Relaxed surfaces of RbZr10N8O4 (P21/m)

Miller indices refer to the conventional cell with roughly a = 5.6 Å, b = 6.4 Å, c = 17.7 Å, beta = 95.6°. A slab's termination, or an adsorbate's site, needn't be the most stable one. Unless it was free, the lattice is the bulk crystal's, which may come from another functional.

A (001) slab (16 N, 8 O, 2 Rb and 20 Zr atoms), relaxed in r2SCAN:
46
Lattice="5.5701 0 0 0 6.4326 0 0 0 33.4303" pbc="T T F"
Rb 0.138 1.608 8.091
O 4.777 0.026 10.238
O 1.953 1.608 10.245
O 4.777 3.19 10.238
O 1.972 4.824 10.278
Zr 3.838 4.824 11.276
Zr 3.821 1.608 11.359
Zr 1.054 3.222 11.36
Zr 1.054 6.427 11.36
N 0.115 1.608 12.58
N 2.916 3.232 12.569
N 0.105 4.824 12.569
N 2.916 6.417 12.569
Zr 1.978 1.608 14.008
Zr 4.76 3.217 14.004
Zr 1.979 4.824 14.002
Zr 4.76 6.432 14.004
N 2.905 0.002 15.426
N 0.118 1.608 15.428
N 2.905 3.214 15.426
N 0.123 4.824 15.426
Zr 1.049 0 16.715
Zr 3.835 1.608 16.718
Zr 1.049 3.216 16.715
Zr 3.833 4.824 16.712
N 1.974 1.608 18.004
N 4.763 3.218 18.005
N 1.98 4.824 18.003
N 4.763 6.431 18.005
Zr 2.908 0.001 19.427
Zr 0.118 1.608 19.428
Zr 2.908 3.216 19.427
Zr 0.12 4.824 19.422
N 4.752 0.015 20.861
N 1.993 1.608 20.861
N 4.752 3.201 20.861
N 1.982 4.824 20.85
Zr 1.043 0.006 22.07
Zr 1.043 3.21 22.07
Zr 3.847 4.824 22.071
Zr 3.83 1.608 22.154
O 0.126 1.608 23.152
O 2.89 3.243 23.192
O 0.145 4.824 23.185
O 2.89 6.406 23.192
Rb 1.959 4.824 25.339

A (201) slab (64 N, 32 O, 8 Rb and 80 Zr atoms), relaxed in r2SCAN:
184
Lattice="6.4326 0 0 0 36.3495 0 0 0 28.9418" pbc="T T F"
Zr 1.608 13.921 8.214
Zr 4.824 13.919 8.215
Zr 0 32.115 8.164
Zr 3.216 32.115 8.164
N 4.824 30.548 8.449
N 3.222 12.356 8.501
N 6.427 12.356 8.501
N 1.608 30.548 8.453
Zr 3.218 29.213 9.137
Zr 6.431 29.213 9.137
Zr 1.608 11.037 9.193
Zr 4.824 11.015 9.191
N 1.608 33.287 9.227
N 4.824 33.288 9.228
N 0 15.097 9.279
N 3.216 15.097 9.279
O 4.824 27.823 9.648
O 1.608 27.853 9.64
O 0.025 9.631 9.697
O 3.191 9.631 9.697
Rb 1.608 7.003 10.124
Rb 4.824 24.93 10.394
Zr 1.608 16.011 10.528
Zr 4.824 16.01 10.53
Zr 0.001 34.196 10.48
Zr 3.215 34.196 10.48
Zr 3.218 13.228 10.744
Zr 6.431 13.228 10.744
Zr 1.608 31.417 10.694
Zr 4.824 31.417 10.693
O 1.608 4.24 11.022
O 4.824 4.318 11.175
N 1.608 11.605 11.244
N 4.824 11.605 11.236
O 3.221 22.486 11.182
O 6.427 22.486 11.182
N 0.007 29.796 11.184
N 3.209 29.796 11.184
N 1.608 35.27 11.615
N 4.824 35.271 11.616
N 3.22 17.083 11.663
N 6.429 17.083 11.663
Zr 1.608 28.292 11.723
Zr 0.003 3.234 11.806
Zr 3.213 3.234 11.806
Zr 3.221 10.117 11.794
Zr 6.428 10.117 11.794
Zr 1.608 21.358 11.837
Zr 4.824 28.333 11.755
N 1.608 14.388 11.941
N 4.824 14.389 11.941
Zr 4.824 21.424 11.903
N 3.218 32.574 11.893
N 6.431 32.574 11.893
N 1.608 1.741 12.317
N 4.824 1.753 12.321
O 1.608 8.819 12.396
O 4.824 8.851 12.435
N 3.225 19.914 12.368
N 6.424 19.914 12.368
O 0.001 26.997 12.351
O 3.216 26.997 12.351
Zr 3.219 0.105 12.786
Zr 6.43 0.105 12.786
Zr 1.608 18.269 12.842
Zr 4.824 18.273 12.835
Rb 1.608 24.63 12.843
Zr 1.608 33.6 13.144
Zr 4.824 33.601 13.144
Zr 0 15.416 13.194
Zr 3.217 15.416 13.194
Rb 4.824 6.229 13.377
Zr 1.608 12.517 13.411
Zr 4.824 12.516 13.408
Zr 0.001 30.701 13.359
Zr 3.215 30.701 13.359
O 0.011 3.806 13.765
O 3.205 3.806 13.765
O 1.608 21.926 13.787
N 1.608 29.087 13.845
N 0.01 10.914 13.903
N 3.206 10.914 13.903
O 4.824 21.956 13.855
N 4.824 29.107 13.863
N 0 34.658 14.308
N 3.216 34.658 14.308
Zr 1.608 2.369 14.419
Zr 4.824 2.419 14.446
N 1.608 16.469 14.359
N 4.824 16.479 14.356
Zr 3.228 27.718 14.448
Zr 6.421 27.718 14.448
Zr 1.608 9.52 14.496
Zr 4.824 9.57 14.522
Zr 0.011 20.571 14.494
Zr 3.205 20.571 14.494
N 0 13.63 14.634
N 3.216 13.63 14.634
N 1.608 31.809 14.586
N 4.824 31.82 14.582
N 3.227 1.025 15.039
N 6.422 1.025 15.039
N 1.608 19.182 15.079
N 4.824 19.202 15.097
O 1.608 26.333 15.087
O 3.227 8.133 15.176
O 6.421 8.133 15.176
O 4.824 26.362 15.155
Zr 1.608 35.772 15.533
Zr 4.824 35.771 15.531
Rb 1.608 5.71 15.564
Zr 3.218 17.587 15.583
Zr 6.431 17.587 15.583
Zr 0 32.873 15.748
Zr 3.216 32.873 15.748
Zr 1.608 14.687 15.798
Zr 4.824 14.688 15.798
Rb 4.824 23.659 16.099
Zr 1.608 30.015 16.107
Zr 4.824 30.02 16.1
Zr 0.003 11.834 16.156
Zr 3.213 11.834 16.156
O 1.608 3.088 16.507
O 4.824 3.12 16.545
N 1.608 10.186 16.621
N 4.824 10.198 16.625
O 3.217 21.291 16.591
O 6.432 21.291 16.591
N 0.009 28.375 16.574
N 3.207 28.375 16.574
N 0.001 15.714 17.048
N 3.215 15.714 17.048
Zr 1.608 26.864 17.039
N 1.608 33.9 17
N 4.824 33.9 17.001
Zr 0.005 1.822 17.148
Zr 3.211 1.822 17.148
Zr 3.219 8.705 17.136
Zr 6.429 8.705 17.136
Zr 4.824 26.931 17.104
Zr 1.608 19.955 17.187
Zr 4.824 19.997 17.219
N 1.608 13.018 17.326
N 4.824 13.019 17.327
N 0.003 31.205 17.279
N 3.213 31.205 17.279
N 1.608 0.334 17.706
N 4.824 0.334 17.698
O 1.608 7.621 17.767
N 3.223 18.492 17.758
N 6.426 18.492 17.758
O 0.005 25.803 17.76
O 3.211 25.803 17.76
O 4.824 7.699 17.92
Zr 1.608 16.871 18.249
Zr 4.824 16.871 18.248
Zr 0.002 35.06 18.198
Zr 3.214 35.06 18.198
Zr 1.608 32.278 18.412
Zr 4.824 32.278 18.414
Zr 3.218 14.093 18.462
Zr 6.431 14.093 18.462
Rb 1.608 23.359 18.548
Rb 4.824 4.936 18.818
O 3.242 2.308 19.245
O 6.407 2.308 19.245
O 4.824 20.436 19.302
O 1.608 20.465 19.294
Zr 4.824 0.902 19.749
N 1.608 15.001 19.714
N 4.824 15.001 19.714
N 0 33.191 19.662
N 3.216 33.191 19.662
Zr 1.608 0.924 19.751
Zr 0.002 19.075 19.805
Zr 3.214 19.075 19.805
N 0.006 35.932 20.44
N 3.21 35.932 20.44
N 1.608 17.74 20.493
N 4.824 17.741 20.489
Zr 1.608 34.369 20.727
Zr 4.824 34.367 20.728
Zr 0 16.174 20.777
Zr 3.216 16.174 20.777

A (12-1) slab (64 N, 32 O, 8 Rb and 80 Zr atoms), relaxed in r2SCAN with the first 76 atoms held:
184
Lattice="12.8641 0 0 -3.32 17.7074 0 0 0 28.4913" pbc="T T F"
Rb 3.8 9.554 12.031
Zr -0.907 15.663 12.234
Zr 2.309 15.661 12.232
Zr 5.523 15.662 12.23
Zr 8.741 15.663 12.232
Zr 0.81 6.101 12.284
Zr 4.026 6.053 12.281
Zr 7.235 6.099 12.272
Zr 10.448 6.113 12.28
O -0.907 11.896 12.641
O 2.319 11.911 12.635
O 5.526 11.896 12.642
O 8.731 11.929 12.644
Zr 0.805 0.754 12.861
Zr 4.02 0.752 12.862
Zr 7.237 0.754 12.861
Zr 10.453 0.756 12.861
O -0.804 7.32 13.081
O 2.422 7.286 13.078
O 5.627 7.319 13.08
O 8.835 7.304 13.088
Zr 0.705 13.102 13.442
Zr 10.344 13.115 13.438
Zr 7.128 13.162 13.441
Zr 2.413 3.553 13.49
Zr 5.63 3.553 13.492
Zr 8.844 3.554 13.49
Zr 12.06 3.553 13.488
Zr 3.919 13.116 13.45
Rb 7.354 9.661 13.691
N -0.909 17.271 13.926
N 2.308 17.275 13.925
N 5.526 17.276 13.923
N 8.74 17.274 13.924
N -0.905 14.435 14.232
N 2.306 14.445 14.223
N 8.748 14.446 14.239
N 5.515 14.451 14.238
N 0.815 5.065 14.254
N 4.023 5.072 14.269
N 7.234 5.082 14.259
N 10.446 5.07 14.252
N 0.803 2.241 14.568
N 4.021 2.242 14.566
N 7.239 2.246 14.566
N 10.454 2.242 14.567
Rb -1.024 9.855 14.8
Zr 2.411 6.401 15.041
Zr 5.624 6.415 15.049
Zr -2.515 15.962 15.001
Zr 0.699 15.964 14.999
Zr 3.917 15.964 15.001
Zr 7.134 15.964 15.003
Zr -0.798 6.354 15.05
Zr 8.85 6.402 15.053
O 0.702 12.197 15.411
O 3.907 12.231 15.413
O 7.134 12.197 15.41
O 10.359 12.213 15.404
Zr 2.413 1.055 15.63
Zr 5.63 1.058 15.63
Zr 8.845 1.055 15.63
Zr 12.061 1.053 15.631
O 0.804 7.621 15.849
O 10.463 7.588 15.847
O 4.011 7.606 15.857
O 7.236 7.621 15.85
Zr -0.905 13.417 16.219
Zr 5.52 13.416 16.207
Zr 8.746 13.404 16.211
Zr 2.304 13.464 16.21
Zr 0.807 3.855 16.261
Zr 4.021 3.856 16.259
Zr 7.236 3.854 16.257
Zr 10.453 3.854 16.259
Rb 2.53 9.963 16.46
Zr 2.414 2.875 8.165
Zr 5.629 2.873 8.163
Zr 8.844 2.865 8.158
Zr 12.063 2.868 8.159
N 0.808 4.383 8.674
N 4.022 4.393 8.677
N 7.235 4.381 8.671
N 10.454 4.372 8.659
N 0.806 1.553 9.049
N 4.021 1.556 9.046
N 7.236 1.553 9.048
N 10.454 1.55 9.052
Rb 8.435 9.409 9.416
Zr -0.808 5.585 9.539
Zr 5.628 5.617 9.548
Zr 8.852 5.576 9.54
Zr 2.415 5.618 9.551
O 0.675 11.826 9.912
O 7.156 11.818 9.888
O 10.336 11.731 9.971
O 3.916 11.754 9.999
Zr 2.415 0.475 10.158
Zr 5.628 0.477 10.16
Zr 8.842 0.474 10.16
Zr 12.063 0.474 10.159
O 7.254 6.908 10.227
O 10.455 6.937 10.219
O 0.792 6.896 10.252
O 4.019 6.884 10.279
Rb -0.568 9.302 10.666
Zr 2.3 12.727 10.732
Zr 5.53 12.718 10.744
Zr 0.806 3.203 10.761
Zr 4.022 3.206 10.759
Zr 7.236 3.205 10.762
Zr 10.453 3.202 10.763
Zr -0.922 12.768 10.752
Zr 8.745 12.77 10.765
N -2.514 16.998 11.175
N 0.7 16.995 11.175
N 3.917 16.993 11.174
N 7.132 16.997 11.177
N -0.805 4.747 11.49
N 2.403 4.735 11.481
N 5.639 4.733 11.478
N 8.848 4.743 11.492
N -2.518 14.128 11.471
N 0.701 14.119 11.501
N 3.92 14.109 11.489
N 7.124 14.126 11.48
N 2.416 1.902 11.781
N 5.626 1.903 11.782
N 8.843 1.905 11.779
N 12.063 1.906 11.777
N -2.514 17.612 16.712
N 0.703 17.614 16.709
N 3.914 17.614 16.711
N 7.131 17.611 16.714
N -0.795 5.39 17.012
N 2.41 5.408 17.002
N 5.629 5.398 16.99
N 8.847 5.389 17.02
N -2.518 14.773 16.999
N 0.69 14.784 17.013
N 3.926 14.782 17.011
N 7.135 14.769 17.001
N 2.413 2.524 17.317
N 5.63 2.522 17.316
N 8.844 2.519 17.316
N 12.062 2.519 17.314
Zr 7.251 6.748 17.739
Zr 10.449 6.746 17.727
Zr 0.8 6.799 17.748
Zr -0.907 16.311 17.729
Zr 2.308 16.311 17.732
Zr 5.524 16.314 17.73
Zr 8.74 16.315 17.729
Zr 4.03 6.789 17.759
Rb 6.898 10.215 17.825
O 2.31 12.633 18.213
O 5.538 12.621 18.24
Zr 0.807 1.335 18.331
Zr 4.021 1.333 18.332
Zr 7.235 1.334 18.333
Zr 10.451 1.336 18.333
O -0.924 12.608 18.264
O 8.738 12.58 18.272
O 2.414 7.762 18.492
O 8.858 7.785 18.521
O -0.826 7.698 18.603
O 5.654 7.691 18.579
Zr 0.702 13.899 18.943
Zr 3.915 13.898 18.94
Zr -2.523 13.94 18.952
Zr 7.138 13.932 18.952
Rb 10.759 10.108 19.075
N 2.414 0.257 19.444
N 5.629 0.253 19.445
N 8.844 0.256 19.442
N 12.06 0.26 19.44
N -0.905 15.135 19.821
N 2.308 15.124 19.814
N 5.522 15.133 19.817
N 8.739 15.145 19.832
Zr 0.7 16.643 20.328
Zr 3.915 16.641 20.327
Zr 7.131 16.648 20.332
Zr -2.514 16.652 20.333

A (001) slab (16 N, 8 O, 2 Rb and 20 Zr atoms), relaxed in r2SCAN:
46
Lattice="5.5701 0 0 0 6.4326 0 0 0 33.5764" pbc="T T F"
Rb 3.835 4.824 8.12
O 1.982 1.608 10.332
O 4.745 3.246 10.325
O 2.004 4.824 10.316
O 4.745 6.403 10.325
Zr 3.836 1.608 11.375
Zr 1.048 3.218 11.373
Zr 1.048 6.431 11.373
Zr 3.832 4.824 11.521
N 2.889 0.025 12.649
N 0.122 1.608 12.625
N 2.889 3.191 12.649
N 0.149 4.824 12.65
Zr 4.765 0.004 14.079
Zr 1.973 1.608 14.072
Zr 4.765 3.212 14.079
Zr 1.973 4.824 14.082
N 0.124 1.608 15.496
N 2.906 3.219 15.501
N 0.114 4.824 15.501
N 2.906 6.43 15.501
Zr 1.049 0 16.788
Zr 3.833 1.608 16.783
Zr 1.049 3.216 16.788
Zr 3.835 4.824 16.794
N 4.761 0.003 18.075
N 1.983 1.608 18.075
N 4.761 3.213 18.075
N 1.974 4.824 18.081
Zr 0.124 1.608 19.495
Zr 2.903 3.22 19.497
Zr 0.124 4.824 19.504
Zr 2.903 6.429 19.497
N 1.948 1.608 20.926
N 4.778 3.242 20.927
N 4.778 6.407 20.927
N 1.976 4.824 20.952
Zr 3.835 1.608 22.056
Zr 1.05 0.002 22.203
Zr 1.05 3.215 22.203
Zr 3.832 4.824 22.201
O 0.115 4.824 23.245
O 2.922 0.03 23.251
O 0.093 1.608 23.261
O 2.922 3.187 23.251
Rb 3.832 1.608 25.457

A (120) slab (64 N, 32 O, 8 Rb and 80 Zr atoms), relaxed in r2SCAN with the first 76 atoms held:
184
Lattice="12.8641 0 0 1.5037 17.6247 0 0 0 27.6924" pbc="T T F"
N 2.414 0.996 11.592
N 5.627 0.994 11.593
N 8.845 0.996 11.591
N 12.062 1 11.591
N 2.405 3.839 11.725
N 5.639 3.833 11.726
N 8.847 3.838 11.742
N 12.058 3.849 11.734
Rb 12.178 8.461 11.892
Zr 2.304 11.911 12.185
Zr 5.529 11.898 12.187
Zr 8.743 11.91 12.197
Zr 11.952 11.958 12.195
Zr 2.308 17.282 12.455
Zr 5.524 17.279 12.455
Zr 8.74 17.282 12.455
Zr 11.957 17.284 12.455
Zr 0.81 5.028 12.726
Zr 4.026 4.981 12.715
Zr 7.235 5.029 12.713
Zr 10.448 5.041 12.724
Rb 3.8 8.478 13.018
N 3.919 13.09 13.177
N 7.13 13.101 13.169
N 10.339 13.105 13.185
N 13.572 13.1 13.185
N 3.915 15.939 13.32
N 7.132 15.943 13.32
N 10.35 15.944 13.318
N 13.563 15.943 13.318
Zr 2.413 2.322 13.516
Zr 5.63 2.322 13.518
Zr 8.844 2.324 13.517
Zr 12.06 2.322 13.514
O 2.422 6.074 13.696
O 5.627 6.107 13.703
O 8.835 6.09 13.708
O 12.06 6.106 13.704
O 2.319 10.711 13.984
O 5.526 10.695 13.99
O 8.731 10.727 13.997
O 11.957 10.695 13.988
Zr 2.309 14.478 14.176
Zr 5.523 14.479 14.174
Zr 8.741 14.479 14.176
Zr 11.958 14.479 14.179
N 0.803 0.857 14.374
N 4.021 0.859 14.373
N 7.239 0.863 14.373
N 10.454 0.859 14.374
N 0.815 3.696 14.508
N 4.023 3.7 14.524
N 7.234 3.712 14.516
N 10.446 3.701 14.507
Rb 7.354 8.323 14.674
Zr 3.919 11.773 14.979
Zr 7.128 11.82 14.977
Zr 10.344 11.774 14.967
Zr 13.57 11.761 14.969
Zr 3.917 17.144 15.237
Zr 7.133 17.147 15.237
Zr 10.349 17.144 15.237
Zr 13.564 17.142 15.237
Zr 12.066 4.844 15.497
Zr 2.411 4.891 15.495
Zr 5.624 4.904 15.505
Zr 8.85 4.891 15.507
Rb 11.84 8.341 15.8
N 2.306 12.964 15.951
N 5.515 12.968 15.966
N 8.748 12.963 15.967
N 11.959 12.953 15.958
N 2.308 15.805 16.102
N 5.526 15.807 16.1
N 8.74 15.805 16.1
N 11.955 15.802 16.101
Rb 3.894 10.271 6.408
Zr 5.627 2.524 8.149
Zr 8.844 2.511 8.143
Zr 12.063 2.521 8.148
Zr 2.413 2.53 8.153
O 2.353 11.435 8.301
O 5.482 11.456 8.289
O 11.96 11.342 8.384
O 8.719 11.107 8.551
N 0.805 1.087 8.822
N 4.021 1.089 8.818
N 7.236 1.081 8.818
N 10.453 1.08 8.823
N 0.805 3.936 8.897
N 4.019 3.941 8.9
N 7.232 3.923 8.891
N 10.458 3.92 8.882
Zr 10.349 11.946 9.425
Zr 7.127 11.999 9.413
Zr 13.561 11.979 9.4
Zr 3.915 12.065 9.481
Zr 3.917 17.472 9.747
Zr 7.131 17.471 9.748
Zr 10.347 17.469 9.747
Zr 13.567 17.47 9.75
Zr 5.627 5.01 9.948
Zr 8.849 4.958 9.935
Zr 12.057 4.993 9.943
Zr 2.412 5.017 9.957
Rb 8.578 8.618 10.207
N 2.303 13.237 10.433
N 5.522 13.239 10.442
N 8.736 13.216 10.38
N 11.967 13.223 10.409
N 2.31 16.124 10.533
N 5.524 16.125 10.535
N 8.741 16.119 10.536
N 11.954 16.118 10.537
Zr 0.804 2.437 10.774
Zr 4.021 2.436 10.774
Zr 7.235 2.432 10.777
Zr 10.455 2.432 10.776
O 7.253 6.154 10.836
O 10.45 6.196 10.835
O 4.019 6.14 10.878
O 0.785 6.161 10.863
O 7.124 10.848 11.109
O 10.357 10.804 11.133
O 3.914 10.862 11.134
O 13.562 10.863 11.111
Zr 7.131 14.645 11.338
Zr 10.347 14.643 11.328
Zr 13.566 14.648 11.341
Zr 3.916 14.664 11.357
Zr 7.237 2.138 16.335
Zr 0.806 2.159 16.365
Zr 4.022 2.157 16.354
Zr 10.451 2.154 16.352
O 7.24 5.94 16.558
O 10.456 5.939 16.582
O 0.796 5.997 16.559
O 4.03 5.953 16.584
O 10.368 10.641 16.83
O 7.135 10.661 16.815
O 3.9 10.647 16.857
O 13.567 10.605 16.858
Zr 3.918 14.369 16.916
Zr 7.132 14.365 16.919
Zr 10.349 14.365 16.918
Zr 13.563 14.369 16.917
N 2.412 0.683 17.156
N 5.629 0.677 17.158
N 8.844 0.678 17.159
N 12.063 0.683 17.156
N 2.417 3.585 17.313
N 5.631 3.563 17.251
N 8.851 3.565 17.26
N 12.05 3.579 17.283
Rb 2.575 8.183 17.485
Zr 5.527 11.791 17.744
Zr 8.741 11.784 17.735
Zr 11.961 11.809 17.75
Zr 2.305 11.843 17.758
Zr 2.31 16.958 17.945
Zr 5.526 16.955 17.945
Zr 8.74 16.954 17.945
Zr 11.954 16.956 17.942
Zr 7.239 4.736 18.212
Zr 4.026 4.802 18.28
Zr 10.457 4.822 18.293
Zr 0.804 4.856 18.267
N 3.922 12.878 18.801
N 7.135 12.861 18.792
N 10.348 12.866 18.795
N 13.56 12.882 18.811
N 3.918 15.72 18.874
N 7.133 15.713 18.874
N 10.348 15.715 18.87
N 13.564 15.722 18.869
O 2.434 5.694 19.142
O 12.057 5.459 19.308
O 5.672 5.345 19.404
O 8.8 5.366 19.391
Zr 2.31 14.291 19.549
Zr 5.526 14.277 19.543
Zr 8.74 14.272 19.54
Zr 11.954 14.28 19.544
Rb 7.259 6.53 21.284

A (12-2) slab (64 N, 32 O, 8 Rb and 80 Zr atoms), relaxed in r2SCAN with the first 76 atoms held:
184
Lattice="12.8641 0 0 4.7203 18.2206 0 0 0 28.9665" pbc="T T F"
O 2.422 8.286 12.36
O 5.627 8.32 12.356
O 8.835 8.306 12.366
O 12.06 8.32 12.358
N 5.515 15.545 12.417
N 8.748 15.54 12.419
N 11.959 15.527 12.414
N 15.171 15.536 12.403
Rb 7.354 10.727 12.604
Zr 7.134 17.156 12.944
Zr 10.349 17.154 12.941
Zr 13.563 17.155 12.939
Zr 16.781 17.156 12.941
Zr 0.805 1.797 13.138
Zr 4.02 1.795 13.139
Zr 7.237 1.797 13.138
Zr 10.453 1.799 13.137
Zr 2.413 4.659 13.334
Zr 5.63 4.66 13.336
Zr 8.844 4.661 13.334
Zr 12.06 4.659 13.332
Rb 11.84 11.088 13.671
N 4.023 6.279 13.873
N 7.234 6.287 13.862
N 10.446 6.275 13.857
N 13.679 6.27 13.859
O 3.907 13.528 13.916
O 7.134 13.495 13.918
O 10.359 13.509 13.909
O 13.566 13.495 13.919
N 2.411 0.782 14.371
N 5.628 0.786 14.37
N 8.846 0.787 14.368
N 12.06 0.786 14.369
Zr 2.411 7.71 14.434
Zr 5.624 7.725 14.44
Zr 8.85 7.713 14.446
Zr 12.066 7.665 14.45
Zr 5.52 14.821 14.52
Zr 8.746 14.809 14.526
Zr 11.959 14.824 14.532
Zr 15.168 14.868 14.516
N 4.021 3.527 14.596
N 7.239 3.531 14.596
N 10.454 3.527 14.598
N 13.667 3.526 14.599
O 7.236 9.039 15.049
O 13.668 9.038 15.047
O 4.011 9.024 15.057
O 10.463 9.005 15.051
N 7.136 16.246 15.105
N 10.347 16.255 15.094
N 13.555 16.264 15.108
N 16.788 16.259 15.11
Rb 15.394 11.446 15.295
Zr 5.526 17.873 15.632
Zr 8.74 17.874 15.63
Zr 11.957 17.875 15.632
Zr 15.174 17.875 15.635
Zr 2.413 2.516 15.829
Zr 5.63 2.518 15.828
Zr 8.845 2.516 15.829
Zr 12.061 2.514 15.83
Zr 4.021 5.38 16.025
Zr 7.236 5.377 16.023
Zr 10.453 5.378 16.025
Zr 13.671 5.378 16.027
Rb 7.016 11.806 16.362
N 5.622 6.994 16.547
N 8.855 6.989 16.55
N 2.411 7.006 16.553
N 12.064 6.998 16.564
O 5.535 14.228 16.6
O 8.743 14.214 16.61
O 11.948 14.247 16.607
O 15.174 14.214 16.609
Zr 2.413 3.205 8.173
Zr 5.627 3.202 8.174
Zr 8.843 3.199 8.174
Zr 12.06 3.2 8.171
N 10.451 4.77 8.446
N 13.672 4.773 8.447
N 4.013 4.779 8.45
N 7.237 4.777 8.452
Zr 2.409 6.122 9.129
Zr 5.624 6.119 9.124
Zr 8.847 6.118 9.123
Zr 12.061 6.097 9.128
N 0.805 2.028 9.248
N 4.02 2.028 9.245
N 7.235 2.028 9.243
N 10.452 2.026 9.247
O 4.014 7.503 9.648
O 7.235 7.463 9.636
O 10.475 7.509 9.631
O 13.642 7.52 9.634
Rb 11.817 10.066 9.972
Zr 2.413 1.126 10.506
Zr 5.629 1.13 10.506
Zr 8.842 1.129 10.506
Zr 12.061 1.128 10.506
Zr 4.02 3.917 10.69
Zr 7.236 3.918 10.69
Zr 10.451 3.915 10.691
Zr 13.669 3.915 10.691
Rb 3.795 10.463 10.672
N 2.404 5.546 11.172
N 5.635 5.541 11.169
N 8.842 5.548 11.17
N 12.062 5.551 11.179
O 8.726 13.002 11.242
O 15.189 12.994 11.183
O 5.52 12.949 11.277
O 11.956 12.903 11.303
N 0.805 0.107 11.69
N 4.021 0.107 11.691
N 7.237 0.104 11.69
N 10.451 0.108 11.692
Zr 7.233 7.025 11.724
Zr 13.673 7.032 11.742
Zr 4.026 6.988 11.751
Zr 10.442 7.014 11.751
N 2.415 2.778 11.896
N 5.627 2.778 11.898
N 8.844 2.78 11.897
N 12.06 2.78 11.893
Zr 13.577 14.039 11.92
Zr 3.918 14.061 11.925
Zr 7.125 14.096 11.91
Zr 10.339 14.05 11.912
Zr 10.452 8.472 17.041
Zr 13.658 8.495 17.046
N 0.806 1.533 17.069
N 4.023 1.535 17.068
N 7.235 1.535 17.07
N 10.453 1.533 17.073
Zr 7.245 8.437 17.056
Zr 4.031 8.483 17.054
Zr 7.137 15.508 17.242
Zr 10.344 15.546 17.215
Zr 13.561 15.502 17.225
Zr 16.792 15.52 17.216
N 2.412 4.209 17.276
N 5.629 4.206 17.276
N 8.845 4.206 17.277
N 12.063 4.205 17.274
O 5.644 9.532 17.725
O 8.85 9.585 17.69
O 15.278 9.63 17.663
O 12.045 9.539 17.784
N 5.528 16.985 17.797
N 8.735 16.993 17.798
N 11.966 16.987 17.795
N 15.172 16.982 17.788
Zr 2.413 0.395 18.277
Zr 5.63 0.396 18.277
Zr 8.845 0.398 18.275
Zr 12.062 0.398 18.276
Rb 10.575 12.07 18.294
Zr 4.02 3.183 18.46
Zr 7.236 3.187 18.46
Zr 10.453 3.185 18.461
Zr 13.672 3.184 18.46
Rb 15.418 12.467 18.994
O 3.895 15.025 19.336
O 10.356 15.031 19.319
O 13.592 15.013 19.333
O 7.136 15.071 19.331
N 2.414 2.285 19.724
N 5.63 2.285 19.721
N 8.845 2.285 19.718
N 12.061 2.287 19.72
Zr 5.523 16.415 19.843
Zr 8.746 16.414 19.843
Zr 11.961 16.412 19.838
Zr 15.174 16.437 19.839
N 7.133 17.757 20.514
N 10.357 17.754 20.516
N 13.562 17.761 20.52
N 16.783 17.764 20.521
Zr 0.807 1.114 20.793
Zr 4.022 1.111 20.792
Zr 7.237 1.108 20.793
Zr 10.454 1.113 20.795
